Relaxed structures: Fm-3m PtIn2(110) on Im-3m W(110)

1 cell of PtIn2(110) on 4 of W(110), with [1-10] along [1-10]; the film is strained by −1.1% and −1.1% in the plane and +1.4% along its normal. The learned potential PET-MAD placed the film on the substrate, for up to three pairs of terminations. DFT then relaxed up to 6 Å on each side of the interface, with the rest of the substrate held and the rest of the film rigid, and the same atoms of each slab alone.

The interface (12 In, 6 Pt and 24 W atoms), relaxed in r2SCAN+rVV10:
42
Lattice="-3.6475 2.5792 0 -3.6475 -5.1584 0 0 0 38.4" pbc="T T F"
W -5.47 -3.866 6.785
W -2.735 -3.866 6.785
W -3.647 -1.287 6.785
W -0.911 -1.287 6.785
W -3.646 -5.157 8.936
W -4.558 -2.578 8.936
W -1.822 -2.578 8.936
W -2.734 0.001 8.936
W -2.736 -3.869 11.164
W -3.647 -1.29 11.164
W -0.912 -1.29 11.164
W -1.824 1.29 11.164
W -4.56 -2.579 13.408
W -1.824 -2.579 13.408
W -2.736 0 13.408
W -0.001 0 13.39
W -2.732 -3.862 15.633
W -0.918 -1.296 15.633
W -1.825 1.29 15.606
W -3.648 -1.289 15.679
W -0.001 0 17.748
W -4.592 -2.623 17.874
W -1.825 -2.579 17.864
W -2.705 0.045 17.874
Pt -3.649 -1.289 20.014
In -2.78 -3.929 20.218
In -0.871 -1.228 20.217
In -4.527 -2.529 22.422
In -2.773 -0.048 22.422
Pt -0.003 0.001 22.5
In -2.746 -3.877 24.737
Pt -3.651 -1.289 24.749
In -0.909 -1.279 24.737
In -4.551 -2.562 27.025
In -2.752 -0.015 27.025
Pt -0.003 0.002 27.026
In -2.745 -3.873 29.29
Pt -3.652 -1.287 29.322
In -0.911 -1.28 29.289
Pt -0.001 0.002 31.491
In -4.571 -2.591 31.628
In -2.728 0.016 31.625

The strained slab of Fm-3m PtIn2(110) alone (12 In and 6 Pt atoms), relaxed in r2SCAN+rVV10:
18
Lattice="-3.6475 2.5792 0 -3.6475 -5.1584 0 0 0 25.6" pbc="T T F"
In -2.742 -3.868 7
In -0.918 -1.289 7
Pt -3.654 -1.289 7.177
Pt -0.006 0.001 9.306
In -4.551 -2.557 9.386
In -2.757 -0.02 9.386
In -2.763 -3.898 11.642
In -0.897 -1.259 11.642
Pt -3.654 -1.289 11.654
In -4.553 -2.563 13.935
In -2.755 -0.016 13.934
Pt -0.006 0.001 13.936
In -2.748 -3.874 16.199
Pt -3.655 -1.288 16.231
In -0.913 -1.281 16.199
Pt -0.004 0.001 18.401
In -4.573 -2.592 18.537
In -2.731 0.015 18.535
